Relaxed crystal structures

NaFe2O3 (P-3m1), relaxed in r2SCAN:
{"group": "P-3m1", "cell": {"a": 3.014, "c": 7.857}, "sites": [["Na", "1a", 0, 0, 0], ["Fe", "2d", "1/3", "2/3", 0.3306], ["O", "1b", 0, 0, 0.5], ["O", "2d", "1/3", "2/3", 0.7977]]}

Li2FeO3 (C2/m), relaxed in r2SCAN:
{"group": "C2/m", "cell": {"a": 4.873, "b": 8.764, "c": 4.933, "beta": 107.26}, "sites": [["Fe", "4g", 0, 0.1633, 0], ["Li", "2b", 0, 0.5, 0], ["Li", "2c", 0, 0, 0.5], ["Li", "4h", 0, 0.6567, 0.5], ["O", "4i", 0.231, 0, 0.2347], ["O", "8j", 0.2665, 0.3233, 0.2243]]}

Cu2FeO3 (Cmc21), relaxed in r2SCAN:
{"group": "Cmc2_1", "cell": {"a": 9.507, "b": 5.487, "c": 5.278}, "sites": [["Cu", "8b", 0.1783, 0.3158, 0], ["Fe", "4a", 0, 0.1745, 0.4894], ["O", "8b", 0.1561, 0.3437, 0.363], ["O", "4a", 0, 0.1443, 0.8443]]}

Ag2FeO3 (Cmc21), relaxed in r2SCAN:
{"group": "Cmc2_1", "cell": {"a": 9.491, "b": 6.629, "c": 5.372}, "sites": [["Ag", "8b", 0.1536, 0.3733, 0], ["Fe", "4a", 0, 0.148, 0.5326], ["O", "8b", 0.1425, 0.2967, 0.4406], ["O", "4a", 0, 0.0995, 0.8741]]}

Cu2MnO3 (Ama2), relaxed in r2SCAN:
{"group": "Ama2", "cell": {"a": 5.245, "b": 12.076, "c": 4.219}, "sites": [["Mn", "4b", 0.25, 0.0834, 0.245], ["Cu", "4b", 0.25, 0.2537, 0.721], ["Cu", "4b", 0.25, 0.4151, 0.2407], ["O", "4a", 0, 0, 0.011], ["O", "8c", 0.0036, 0.1642, 0.4734]]}

LiCo2O3 (Immm), relaxed in r2SCAN:
{"group": "Immm", "cell": {"a": 2.864, "b": 8.92, "c": 4.118}, "sites": [["Li", "2a", 0, 0, 0], ["Co", "4g", 0, 0.3358, 0], ["O", "2c", 0.5, 0.5, 0], ["O", "4h", 0, 0.3253, 0.5]]}

Li2FeO3 (R-3c), relaxed in r2SCAN:
{"group": "R-3c", "cell": {"a": 4.829, "c": 14.082}, "sites": [["Fe", "6b", 0, 0, 0], ["Li", "12c", 0, 0, 0.1738], ["O", "18e", 0.3625, 0, 0.25]]}

Li2VO3 (R-3c), relaxed in r2SCAN:
{"group": "R-3c", "cell": {"a": 4.843, "c": 14.183}, "sites": [["V", "6b", 0, 0, 0], ["Li", "12c", 0, 0, 0.1749], ["O", "18e", 0.3624, 0, 0.25]]}

Cu2MnO3 (Cmc21), relaxed in r2SCAN:
{"group": "Cmc2_1", "cell": {"a": 9.224, "b": 5.516, "c": 5.411}, "sites": [["Cu", "8b", 0.1718, 0.3263, 0], ["Mn", "4a", 0, 0.1754, 0.495], ["O", "8b", 0.1579, 0.3402, 0.3607], ["O", "4a", 0, 0.1462, 0.8506]]}

MnPd2O3 (Ama2), relaxed in r2SCAN:
{"group": "Ama2", "cell": {"a": 5.419, "b": 12.937, "c": 4.28}, "sites": [["Mn", "4b", 0.25, 0.0845, 0.245], ["Pd", "4b", 0.25, 0.2469, 0.7688], ["Pd", "4b", 0.25, 0.4182, 0.2516], ["O", "4a", 0, 0, 0.0025], ["O", "8c", 0.0032, 0.1656, 0.508]]}

Cu2CoO3 (Cmc21), relaxed in r2SCAN:
{"group": "Cmc2_1", "cell": {"a": 9.255, "b": 5.394, "c": 5.377}, "sites": [["Cu", "8b", 0.1628, 0.3328, 0], ["Co", "4a", 0, 0.1688, 0.4818], ["O", "8b", 0.1629, 0.3286, 0.3631], ["O", "4a", 0, 0.1481, 0.8302]]}

LiMn2O3 (Immm), relaxed in r2SCAN:
{"group": "Immm", "cell": {"a": 3.038, "b": 9.048, "c": 4.116}, "sites": [["Li", "2a", 0, 0, 0], ["Mn", "4g", 0, 0.336, 0], ["O", "2c", 0.5, 0.5, 0], ["O", "4h", 0, 0.3271, 0.5]]}

LiMn2O3 (Cmc21), relaxed in r2SCAN:
{"group": "Cmc2_1", "cell": {"a": 9.321, "b": 5.604, "c": 5.299}, "sites": [["Mn", "8b", 0.1606, 0.3185, 0], ["Li", "4a", 0, 0.1651, 0.4901], ["O", "8b", 0.1738, 0.345, 0.3732], ["O", "4a", 0, 0.1635, 0.856]]}

CuMn2O3 (Immm), relaxed in r2SCAN:
{"group": "Immm", "cell": {"a": 3.164, "b": 9.599, "c": 4.059}, "sites": [["Cu", "2a", 0, 0, 0], ["Mn", "4g", 0, 0.3353, 0], ["O", "2c", 0.5, 0.5, 0], ["O", "4h", 0, 0.3178, 0.5]]}
